Computed properties of TaNi6Al (P4/mmm)

TaNi6Al was derived from TaNi6In (P4/mmm; itself a constructed crystal) by replacing In by Al.

r2SCAN: meta-GGA DFT, gave the structure
HISS: hybrid DFT, relaxed for itself
PBEsol: plane-wave DFT, relaxed for itself
MACE-MPA-0: machine-learned potential, relaxed for itself

Computing times, on virtual CPUs of a shared AMD EPYC server
Method | k-points | One run
r2SCAN | 11×11×5 | 46 s on 1 CPU
PBEsol | 11×11×5 | 33 s on 1 CPU
r2SCAN+rVV10 | 11×11×5 | 25 s on 1 CPU
HISS | 9×9×4 | 42 s on 4 CPUs
MACE-MPA-0 | n/a | under 1 s on 1 CPU
PBEsol+DMFT (w2dynamics) | 14×14×6 | not given
One run is the wall time to compute the 8-atom cell from scratch, at fixed geometry with those k-points, plus any analysis of its bands, orbitals and charges, which differs between methods. DMFT's k-points and times are for primitive cells, which can have fewer atoms, and one run covers its bands and all the iterations of its loop.

The properties listed below are for a state with no moment on Ni. HISS tends to make a metal's bands too wide and its moments too large, so a GGA is often nearer to measurement. HISS is a doubly range-separated hybrid on PBE, with exact exchange only at middle range. The density of states is a broadened average over interpolated bands, and can be 20% or more from the value at the Fermi level itself.

The crystal is tetragonal (P4/mmm). Its primitive cell in extended XYZ format, in Å:
8
Lattice="3.5938 0 0 0 3.5938 0 0 0 7.0968" pbc="T T T"
Ni 1.797 1.797 0
Ni 1.797 1.797 3.548
Ni 0 1.797 1.804
Ni 0 1.797 5.293
Ni 1.797 0 1.804
Ni 1.797 0 5.293
Al 0 0 3.548
Ta 0 0 0

Property | Method and value
Formation energy (eV/atom) | r2SCAN gives −0.413, PBEsol gives −0.457, MACE-MPA-0 gives −0.434
Volume per atom (Å³) | r2SCAN gives 11.46, HISS gives 11.27, PBEsol gives 11.38, MACE-MPA-0 gives 11.82
Bulk modulus (GPa) | PBEsol gives 223, MACE-MPA-0 gives 199
Density of states at E_F (states/eV per atom) | r2SCAN gives 0.19, HISS gives 0.11, PBEsol gives 0.17
Shear modulus (GPa) | PBEsol gives 117, MACE-MPA-0 gives 101
Debye temperature from elasticity (K) | PBEsol gives 499, MACE-MPA-0 gives 467

It has no band gap in r2SCAN, and the states at the Fermi level are mainly Ni d. It has none in HISS either. Dynamical mean-field theory (PBEsol+DMFT in w2dynamics; U = 8.5 eV and J = 0.93 eV on Ni d) describes the paramagnet at 600 K. Such results depend on U and J. The paramagnet is a Fermi liquid. It has a mass enhancement of 1.2 and no large unscreened d moment.

At 0 K, r2SCAN finds no imaginary vibration at the zone centre.